Relaxed crystal structures

LaCu3Se3 (P-31m), relaxed in HSE06:
{"group": "P-31m", "cell": {"a": 7.126, "c": 6.857}, "sites": [["La", "2c", "1/3", "2/3", 0], ["Cu", "6k", 0.3486, 0, 0.3735], ["Se", "6k", 0.3245, 0, 0.741]]}

PbLa2Se4 (I-42d), relaxed in HSE06:
{"group": "I-42d", "cell": {"a": 9.133, "c": 9.105}, "sites": [["Pb", "4a", 0, 0, 0], ["La", "8d", 0.6349, 0.25, 0.125], ["Se", "16e", 0.9258, 0.1746, 0.3067]]}

NaPb2LaSe4 (I4/mmm), relaxed in HSE06:
{"group": "I4/mmm", "cell": {"a": 6.108, "c": 12.342}, "sites": [["La", "2a", 0, 0, 0], ["Na", "2b", 0, 0, 0.5], ["Pb", "4d", 0, 0.5, 0.25], ["Se", "4c", 0, 0.5, 0], ["Se", "4e", 0, 0, 0.2431]]}

NaLaSn2Se4 (Fmm2), relaxed in r2SCAN:
{"group": "Fmm2", "cell": {"a": 12.156, "b": 8.517, "c": 8.631}, "sites": [["La", "4a", 0, 0, 0], ["Na", "4a", 0, 0, 0.5031], ["Sn", "8b", 0.25, 0.25, 0.2644], ["Se", "8c", 0, 0.2497, 0.253], ["Se", "8d", 0.2475, 0, -0.0143]]}

Na3La3Sn2Se8 (R3m), relaxed in r2SCAN:
{"group": "R3m", "cell": {"a": 8.713, "c": 20.899}, "sites": [["Sn", "3a", 0, 0, 0.014], ["Sn", "3a", 0, 0, 0.5087], ["Na", "9b", 0.5009, 0.4991, 0.0034], ["La", "9b", 0.5003, 0.4997, 0.504], ["Se", "3a", 0, 0, 0.2506], ["Se", "3a", 0, 0, 0.7584], ["Se", "9b", 0.1577, 0.8423, 0.0854], ["Se", "9b", 0.826, 0.174, 0.914]]}

NaLaGe2Se4 (Cm), relaxed in r2SCAN:
{"group": "Cm", "cell": {"a": 8.671, "b": 8.163, "c": 7.431, "beta": 125.66}, "sites": [["La", "2a", 0, 0, 0], ["Na", "2a", 0.5085, 0, 0.0047], ["Ge", "4b", 0.5464, 0.2494, 0.5405], ["Se", "4b", 0.2366, 0.2486, 0.9627], ["Se", "2a", 0.2176, 0, 0.5036], ["Se", "2a", 0.7272, 0, 0.5077]]}

NaPbLaSe3 (Cmcm), relaxed in HSE06:
{"group": "Cmcm", "cell": {"a": 6.072, "b": 18.707, "c": 6.087}, "sites": [["La", "4c", 0, 0.9151, 0.25], ["Se", "4c", 0, 0.0761, 0.25], ["Pb", "4c", 0, 0.256, 0.25], ["Se", "4c", 0, 0.4117, 0.25], ["Na", "4c", 0, 0.5836, 0.25], ["Se", "4c", 0, 0.7552, 0.25]]}

KPbLaSe3 (Cmcm), relaxed in r2SCAN:
{"group": "Cmcm", "cell": {"a": 6.211, "b": 19.171, "c": 6.234}, "sites": [["La", "4c", 0, 0.9159, 0.25], ["Se", "4c", 0, 0.0723, 0.25], ["Pb", "4c", 0, 0.2565, 0.25], ["Se", "4c", 0, 0.4066, 0.25], ["K", "4c", 0, 0.5869, 0.25], ["Se", "4c", 0, 0.7603, 0.25]]}

KLaSnSe3 (Pnma), relaxed in HSE06:
{"group": "Pnma", "cell": {"a": 9.213, "b": 4.355, "c": 19.243}, "sites": [["La", "4c", 0.1106, 0.25, 0.0846], ["K", "4c", 0.6207, 0.25, 0.0868], ["Sn", "4c", 0.6691, 0.25, 0.7651], ["Se", "4c", 0.1103, 0.25, 0.9268], ["Se", "4c", 0.66, 0.25, 0.9087], ["Se", "4c", 0.1339, 0.25, 0.2408]]}

Na3Pb2La3Se8 (C222), relaxed in r2SCAN:
{"group": "C222", "cell": {"a": 12.332, "b": 8.624, "c": 8.633}, "sites": [["Pb", "2a", 0, 0, 0], ["Pb", "2c", 0.5, 0, 0.5], ["La", "2b", 0, 0.5, 0], ["Na", "2d", 0, 0, 0.5], ["Na", "4k", 0.25, 0.25, 0.2535], ["La", "4k", 0.25, 0.25, 0.7397], ["Se", "8l", 0.993, 0.253, 0.2456], ["Se", "4e", 0.2543, 0, 0], ["Se", "4f", 0.2491, 0, 0.5]]}

Na3La3Sn2Se8 (C2), relaxed in HSE06:
{"group": "C2", "cell": {"a": 17.157, "b": 17.17, "c": 7.482, "beta": 124.97}, "sites": [["Sn", "4c", 0.2469, 0, -0.0001], ["Sn", "2a", 0, 0.2528, 0], ["Sn", "2a", 0, 0.747, 0], ["La", "4c", 0.2506, 0.2501, 0.0003], ["La", "2b", 0, 0.8824, 0.5], ["La", "2b", 0, 0.3779, 0.5], ["La", "4c", 0.2523, 0.12, 0.5004], ["Na", "2a", 0, 0.0005, 0], ["Na", "2a", 0, 0.4996, 0], ["Na", "2b", 0, 0.1238, 0.5], ["Na", "2b", 0, 0.6234, 0.5], ["Na", "4c", 0.2503, 0.3767, 0.5008], ["Se", "4c", 0.1359, 0.1218, 0.0134], ["Se", "4c", 0.1288, 0.879, 0.9873], ["Se", "4c", 0.1233, 0.6328, 0.0127], ["Se", "4c", 0.1173, 0.3668, 0.9868], ["Se", "4c", 0.1268, 0.0009, 0.5062], ["Se", "4c", 0.1262, 0.4994, 0.5058], ["Se", "4c", 0.1268, 0.2499, 0.505], ["Se", "4c", 0.1256, 0.7503, 0.5048]]}
